Relaxed crystal structures

BaMn8O16 (P2/c), relaxed in r2SCAN+U:
{"group": "P2/c", "cell": {"a": 9.627, "b": 5.764, "c": 13.902, "beta": 133.38}, "sites": [["Ba", "2e", 0, 0.132, 0.25], ["Mn", "4g", 0.1813, 0.1282, 0.5856], ["Mn", "4g", 0.1805, 0.3717, 0.0833], ["Mn", "4g", 0.4769, 0.3827, 0.8944], ["Mn", "4g", 0.4836, 0.1206, 0.4007], ["O", "4g", 0.054, 0.1214, 0.9553], ["O", "4g", 0.0567, 0.3744, 0.4568], ["O", "4g", 0.2744, 0.1209, 0.2066], ["O", "4g", 0.2777, 0.3786, 0.6997], ["O", "4g", 0.3534, 0.1121, 0.911], ["O", "4g", 0.3556, 0.3685, 0.4007], ["O", "4g", 0.3869, 0.1297, 0.596], ["O", "4g", 0.383, 0.3582, 0.0974]]}

Y2MnFeO6 (P21/c), relaxed in r2SCAN+U:
{"group": "P2_1/c", "cell": {"a": 5.284, "b": 5.718, "c": 9.114, "beta": 124.88}, "sites": [["Y", "4e", 0.2706, 0.0765, 0.751], ["Mn", "2a", 0, 0, 0], ["Fe", "2d", 0.5, 0, 0.5], ["O", "4e", 0.1308, 0.0388, 0.2431], ["O", "4e", 0.2563, 0.6813, 0.0589], ["O", "4e", 0.3597, 0.187, 0.0537]]}

Na2Mn2Si2O7 (P21/c), relaxed in r2SCAN+U:
{"group": "P2_1/c", "cell": {"a": 5.719, "b": 13.318, "c": 10.458, "beta": 123.28}, "sites": [["Na", "4e", 0.0532, 0.1645, 0.381], ["Na", "4e", 0.4127, 0.2472, 0.6933], ["Mn", "4e", 0.2189, 0.0802, 0.8822], ["Mn", "4e", 0.4317, 0.0075, 0.2925], ["Si", "4e", 0.1528, 0.6188, 0.4716], ["Si", "4e", 0.2667, 0.6676, 0.9508], ["O", "4e", 0.0204, 0.0598, 0.192], ["O", "4e", 0.042, 0.1648, 0.9762], ["O", "4e", 0.0591, 0.1557, 0.682], ["O", "4e", 0.3407, 0.709, 0.4593], ["O", "4e", 0.3382, 0.6344, 0.1183], ["O", "4e", 0.3932, 0.5391, 0.5917], ["O", "4e", 0.4864, 0.6162, 0.9183]]}

LiAg3Mn2O6 (C2/m), relaxed in r2SCAN+U:
{"group": "C2/m", "cell": {"a": 5.062, "b": 8.758, "c": 6.388, "beta": 105.38}, "sites": [["Li", "2a", 0, 0, 0], ["Ag", "2d", 0, 0.5, 0.5], ["Ag", "4h", 0, 0.1688, 0.5], ["Mn", "4g", 0, 0.3333, 0], ["O", "4i", 0.4132, 0, 0.1627], ["O", "8j", 0.1248, 0.1784, 0.838]]}

Ca4Mn3O10 (Pbca), relaxed in r2SCAN+U:
{"group": "Pbca", "cell": {"a": 5.251, "b": 5.259, "c": 26.725}, "sites": [["Ca", "8c", 0.0063, 0.0249, 0.2959], ["Ca", "8c", 0.0049, 0.5354, 0.9307], ["Mn", "4a", 0, 0, 0], ["Mn", "8c", 0.0009, -0.0012, 0.1405], ["O", "8c", 0.0441, 0.0073, 0.7893], ["O", "8c", 0.0638, 0.0097, 0.0697], ["O", "8c", 0.21, 0.2105, 0.4904], ["O", "8c", 0.2136, 0.212, 0.3683], ["O", "8c", 0.215, 0.2171, 0.6483]]}

Y2MnFeO6 (P21/c), relaxed in r2SCAN+U:
{"group": "P2_1/c", "cell": {"a": 7.519, "b": 5.284, "c": 5.696, "beta": 89.43}, "sites": [["Y", "4e", 0.2482, 0.9814, 0.0755], ["Mn", "2c", 0, 0, 0.5], ["Fe", "2d", 0.5, 0, 0.5], ["O", "4e", 0.2477, 0.1136, 0.4604], ["O", "4e", 0.0561, 0.7033, 0.323], ["O", "4e", 0.4431, 0.6916, 0.3058]]}
